Relaxed structures from a DFT study of the Σ13 (320)[001] symmetric tilt grain boundary in rutile SnO2

They can include metastable forms and reference structures, such as a clean host or a free molecule. Learned potentials proposed many of the starting structures, and made any amorphous part.

One form of the boundary (92 O and 46 Sn atoms), relaxed in r2SCAN:
138
Lattice="3.2007 0 0 0 17.161 0 0.7345 0 30.4958" pbc="T T T"
Sn 0 0 0
O 1.632 6.711 0.312
O 0.014 1.989 0.599
Sn 1.62 3.27 0.856
O 3.225 4.531 1.163
O 1.555 13.51 1.151
O 1.588 16.865 1.295
O 3.227 8.617 1.505
Sn 0.048 6.543 1.615
Sn 1.615 9.925 1.65
O 3.2 11.205 1.978
Sn 3.14 13.227 2.426
O 1.583 2.97 2.911
O 1.67 6.28 2.917
O 3.149 15.225 2.989
Sn 1.551 16.454 3.373
O 1.683 9.317 3.597
O 3.153 0.596 3.669
O 1.524 13.034 3.683
Sn 3.163 2.629 4.15
O 3.289 4.64 4.908
Sn 0.126 9.266 4.857
Sn 1.736 5.979 5.05
O 0.152 7.24 4.984
O 3.057 11.269 4.979
O 1.533 2.285 5.387
O 1.534 15.821 5.406
Sn 1.418 12.398 5.625
O 3.026 13.576 6.088
O 1.795 9.24 6.167
Sn 3.158 15.488 6.717
O 3.088 0.37 6.852
O 1.948 6.44 7.209
Sn 1.416 1.568 7.278
O 0.778 11.477 7.442
O 2.79 2.897 7.806
Sn 2.152 10.149 7.97
O 1.62 15.02 8.038
O 0.48 8.95 8.396
Sn 0.41 6.907 8.531
O 1.773 0.66 9.081
O 0.542 4.996 9.16
Sn 2.15 3.818 9.622
O 2.034 7.24 9.842
O 2.035 10.865 9.861
Sn 1.832 14.559 10.198
O 0.511 2.688 10.268
O 0.279 13.221 10.34
O 3.416 15.82 10.263
Sn 3.442 0.685 10.391
Sn 0.405 11.21 11.098
O 2.044 4.453 11.565
O 0.415 9.177 11.579
O 1.885 0.736 11.651
Sn 2.017 7.874 11.875
O 0.419 6.645 12.259
O 1.985 11.55 12.337
O 1.898 14.86 12.33
Sn 0.428 4.646 12.822
O 0.368 2.624 13.27
Sn 1.953 1.345 13.598
Sn 3.52 15.124 13.633
O 0.341 0.036 13.743
O 1.98 8.285 13.953
O 2.013 4.93 14.097
O 0.343 13.111 14.085
Sn 1.948 11.85 14.392
O 0.353 10.569 14.649
O 1.936 15.292 14.936
Sn 0.367 8.581 15.248
O 1.999 1.869 15.559
O 0.382 6.592 15.847
Sn 1.987 5.311 16.103
O 3.592 4.05 16.411
O 1.922 12.231 16.399
O 1.955 8.877 16.543
O 3.595 17.125 16.753
Sn 0.415 2.037 16.863
Sn 1.982 15.816 16.897
O 3.568 14.537 17.226
Sn 3.508 12.515 17.673
O 2.037 2.301 18.165
O 1.95 5.611 18.159
O 3.516 10.516 18.237
Sn 1.918 9.287 18.621
O 2.05 16.425 18.845
O 3.52 7.984 18.917
O 1.891 12.708 18.931
Sn 3.531 5.951 19.398
Sn 0.493 16.476 20.105
O 0.519 1.341 20.232
O 3.656 3.94 20.156
O 3.424 14.473 20.227
Sn 2.104 2.602 20.298
O 1.9 6.296 20.635
O 1.901 9.921 20.653
Sn 1.786 13.343 20.873
O 3.393 12.165 21.336
O 2.162 16.501 21.415
Sn 3.525 10.254 21.965
O 3.455 8.211 22.1
O 2.315 2.141 22.457
Sn 1.783 7.012 22.526
O 1.146 14.264 22.69
O 3.157 5.684 23.054
Sn 2.519 15.593 23.218
O 1.987 10.721 23.286
O 0.847 16.791 23.644
Sn 0.777 1.673 23.779
O 2.14 7.921 24.329
O 0.909 3.585 24.408
Sn 2.517 4.763 24.87
O 2.401 1.34 25.09
O 2.402 14.876 25.109
Sn 2.199 11.182 25.446
O 0.878 5.892 25.516
O 3.783 9.921 25.511
Sn 3.81 7.895 25.639
O 0.647 12.521 25.588
Sn 0.772 14.532 26.346
O 2.411 4.127 26.813
O 0.782 16.565 26.827
O 2.252 7.844 26.899
Sn 2.385 0.707 27.123
O 0.786 1.936 27.506
O 2.265 10.881 27.578
O 2.353 14.191 27.585
Sn 0.795 3.934 28.07
O 0.735 5.956 28.518
Sn 2.32 7.236 28.846
Sn 3.887 10.618 28.88
O 0.708 8.544 28.99
O 2.347 0.296 29.201
O 2.38 3.651 29.345
O 0.71 12.63 29.333
Sn 2.316 13.891 29.64
O 0.72 15.172 29.897
O 2.303 10.45 30.184

One form of the boundary (92 O and 46 Sn atoms), relaxed in r2SCAN:
138
Lattice="3.2007 0 0 0 17.161 0 -0.7569 -5.1902 30.4374" pbc="T T T"
Sn 0 0 0
O 1.577 6.932 0.003
O 1.624 10.229 -0.003
O 3.189 2.058 0.214
Sn 1.585 3.359 0.35
O 3.182 4.629 0.652
O 1.6 -0.218 1.3
Sn -0.029 6.603 1.263
O 1.615 13.408 1.672
O 0.022 8.61 1.782
Sn 1.631 9.912 1.998
O 0.034 11.174 2.307
O 1.59 2.99 2.409
O 1.563 6.226 2.486
Sn 0.014 13.13 2.983
O -0.003 15.193 3.129
Sn 1.597 16.474 3.336
O -0.001 0.624 3.5
Sn 0.001 2.711 3.665
O 1.719 9.699 4.041
O -0.092 4.703 4.346
O 1.613 12.838 4.296
Sn 1.493 6.01 4.534
O -0.083 7.346 4.492
O 1.62 2.431 4.914
Sn 0.176 9.26 5.215
O 1.56 15.833 5.345
O 0.05 11.12 6.086
O 0.02 0.591 6.513
O 1.932 8.819 6.526
Sn 1.601 12.363 6.455
O 1.08 6.286 6.564
O -0.027 13.623 6.635
Sn -0.065 15.694 6.667
Sn 1.684 1.823 6.823
O 0.314 3.219 7.234
Sn 2.58 7.205 7.642
O 1.502 15.495 7.973
O 2.591 5.455 8.583
O 1.412 11.886 8.622
O 1.37 1.142 8.702
O 0.979 7.819 8.812
Sn 0.992 4.262 8.927
O 2.638 3.229 9.717
Sn 2.914 1.277 10.004
Sn 2.935 11.859 10.043
O -0.233 13.929 10.021
O -0.233 -0.705 10.074
Sn 1.369 15.214 10.091
O 2.783 9.79 10.352
O 1.11 5.027 10.814
Sn 1.143 8.495 10.781
O 1.281 1.414 11.243
O 2.732 7.283 11.251
O 1.303 12.042 11.391
Sn 2.732 5.295 12.008
O 1.289 -1.513 12.162
O 2.814 3.335 12.746
O 1.19 8.978 12.8
Sn 1.23 2.064 13.138
O 1.159 5.654 13.242
O 2.843 0.776 13.404
O 2.847 13.791 13.383
Sn -0.335 -1.279 13.485
Sn 1.24 12.516 13.541
O 2.832 11.234 13.744
Sn 2.801 9.186 14.083
O 1.246 -1.112 14.815
O 2.814 7.256 14.835
O 1.237 2.471 15.109
Sn 1.222 5.985 15.219
O 1.207 9.5 15.328
O -0.37 4.715 15.602
O 1.198 13.083 15.623
Sn -0.357 2.785 16.354
O -0.388 0.737 16.693
Sn 1.204 -0.546 16.896
O -0.399 11.194 17.033
Sn 2.779 13.25 16.952
O -0.404 -1.82 17.054
O 1.284 6.317 17.196
Sn 1.213 9.907 17.299
O 1.254 2.993 17.637
O -0.37 8.636 17.691
O 1.155 13.484 18.275
Sn -0.289 6.676 18.429
O 1.141 -0.071 19.046
O -0.288 4.688 19.186
O 1.163 10.557 19.195
O 1.334 6.944 19.623
Sn 1.301 3.476 19.656
O -0.339 2.181 20.086
Sn 1.075 -3.243 20.346
O 2.677 -1.958 20.416
Sn -0.491 0.112 20.394
Sn -0.471 10.694 20.433
O 2.677 12.676 20.363
O -0.194 8.741 20.721
Sn 1.452 7.709 21.51
O 1.465 4.152 21.625
O 1.074 10.829 21.735
O 1.032 0.085 21.816
O -0.147 6.516 21.854
O 0.942 -3.524 22.465
Sn -0.136 4.766 22.795
O 2.129 8.752 23.203
Sn 0.76 10.147 23.614
Sn 2.509 -3.723 23.77
O 2.47 -1.652 23.802
O 0.512 3.152 23.911
O 1.364 5.685 23.874
O 2.424 11.38 23.924
Sn 0.843 -0.392 23.982
O 2.394 0.85 24.352
O 0.884 -3.862 25.092
Sn 2.268 2.711 25.222
O 0.823 9.54 25.523
O 2.527 4.624 25.945
Sn 0.95 5.96 25.904
O 0.831 -0.867 26.141
O 2.536 7.267 26.092
O 0.724 2.272 26.397
Sn 2.443 9.26 26.772
O 2.445 11.347 26.938
Sn 0.847 -4.504 27.101
O 2.446 -3.222 27.308
Sn 2.43 -1.159 27.454
O 0.881 5.745 27.952
O 0.853 8.981 28.029
O 2.41 0.797 28.131
Sn 0.813 2.059 28.44
O 2.421 3.361 28.655
O 0.829 -1.437 28.765
O 0.843 12.189 29.138
Sn 2.473 5.367 29.175
O -0.738 7.342 29.785
Sn 0.859 8.612 30.088
O -0.745 9.913 30.224

One form of the boundary (92 O and 46 Sn atoms), relaxed in r2SCAN:
138
Lattice="3.2007 0 0 0 17.161 0 -0.7743 0 30.5232" pbc="T T T"
Sn 0 0 0
O 1.598 1.276 0.312
O 0 10.177 0.385
O 0.021 13.615 0.376
Sn 1.585 3.261 0.881
O 1.571 5.261 1.361
Sn -0.029 6.539 1.65
Sn 1.587 9.939 1.649
O 1.574 7.838 1.715
O 1.636 11.962 2.114
O 0.032 16.804 2.062
O -0.009 3.019 2.175
Sn 0.045 13.247 2.396
O 1.65 14.512 2.685
O -0.027 9.67 2.88
Sn 1.642 16.478 3.361
O 3.09 6.074 3.686
O 1.634 1.352 3.868
Sn 0.019 2.634 4.181
O 0.145 12.932 4.438
O 0.049 16.08 4.627
O 1.587 3.915 4.651
O 1.45 8.024 4.844
Sn 3.074 9.291 4.843
O 1.521 10.608 4.846
Sn 1.449 5.98 5.04
Sn 1.808 12.445 5.613
O 0.123 2.012 6.123
O 2.976 6.156 6.413
O 1.694 14.295 6.398
Sn 0.066 15.527 6.718
O 2.747 9.443 6.834
O 1.66 16.758 6.842
O 0.433 11.931 6.971
Sn 1.72 1.601 7.338
Sn 1.093 10.181 7.923
O 2.38 3.351 8.29
O 0.066 0.862 8.428
O 1.154 8.177 8.42
Sn 2.748 6.946 8.544
O -0.162 14.737 8.848
O 1.119 5.714 8.864
O 2.69 10.592 9.138
Sn 1.005 3.865 9.648
Sn 1.365 14.561 10.222
Sn -0.261 0.711 10.419
O 1.293 2.027 10.416
O 1.363 16.604 10.417
O 2.764 7.5 10.634
O 1.227 12.496 10.611
O 2.669 4.351 10.824
Sn 2.795 11.215 11.08
O 1.18 9.932 11.394
O -0.277 14.654 11.575
Sn 1.172 7.898 11.9
O 2.841 1.089 12.382
O 1.164 5.932 12.576
Sn 2.768 4.667 12.866
O 1.178 3.381 13.148
O 2.822 11.6 13.087
O 2.782 8.224 13.199
O 1.239 16.419 13.547
Sn 1.227 1.359 13.613
Sn 2.843 15.12 13.612
O 1.242 13.842 13.9
Sn 1.229 11.842 14.381
O 2.813 1.597 14.877
O 2.792 5.034 14.885
O 1.216 9.857 14.95
Sn -0.387 8.581 15.262
O 1.21 7.304 15.573
O -0.366 12.127 15.638
O -0.387 15.564 15.646
Sn 1.198 5.319 16.143
O 1.184 3.319 16.623
Sn -0.416 2.042 16.911
Sn 1.199 15.802 16.91
O 1.187 0.742 16.976
O -0.355 8.937 17.324
O -0.396 5.561 17.436
O 1.249 13.78 17.375
Sn -0.342 12.494 17.657
O 1.263 11.229 17.947
O -0.414 16.072 18.142
Sn 1.254 9.263 18.623
O 2.703 2.507 18.948
O 1.247 7.229 19.129
Sn -0.369 5.946 19.443
O -0.243 12.81 19.699
O 1.2 4.665 19.912
O -0.338 9.661 19.889
O 1.063 0.557 20.106
O 1.133 15.134 20.107
Sn 2.687 16.45 20.105
Sn 1.061 2.6 20.301
Sn 1.421 13.296 20.875
O -0.264 6.569 21.385
O 2.589 2.424 21.675
O 1.307 11.447 21.659
Sn -0.321 10.215 21.98
O 1.272 8.984 22.103
O 2.36 16.299 22.096
O 0.046 13.81 22.233
Sn 1.333 6.98 22.6
Sn 0.706 15.56 23.185
O 1.993 5.23 23.552
O 0.767 0.403 23.682
O -0.321 7.718 23.689
Sn 2.36 1.634 23.805
O 0.732 2.866 24.125
O -0.549 11.005 24.11
O 2.303 15.15 24.4
Sn 0.618 4.716 24.91
Sn 0.978 11.181 25.484
O 0.906 6.553 25.678
Sn -0.648 7.87 25.68
O 0.976 9.137 25.679
O 2.377 1.081 25.896
O 0.839 13.246 25.873
O 2.282 4.229 26.086
Sn 2.408 14.527 26.342
O 0.793 15.809 26.656
O -0.664 11.087 26.837
Sn 0.785 0.683 27.162
O 2.454 7.491 27.643
O 0.777 2.649 27.838
Sn 2.381 3.914 28.128
O 2.435 14.142 28.348
O 0.791 5.199 28.41
O 2.394 0.357 28.461
O 0.852 9.323 28.809
Sn 0.84 7.222 28.875
Sn 2.455 10.622 28.874
O 0.855 11.9 29.162
Sn 0.842 13.9 29.642
O 2.405 3.546 30.147
O 2.426 6.984 30.139
O 0.829 15.885 30.211
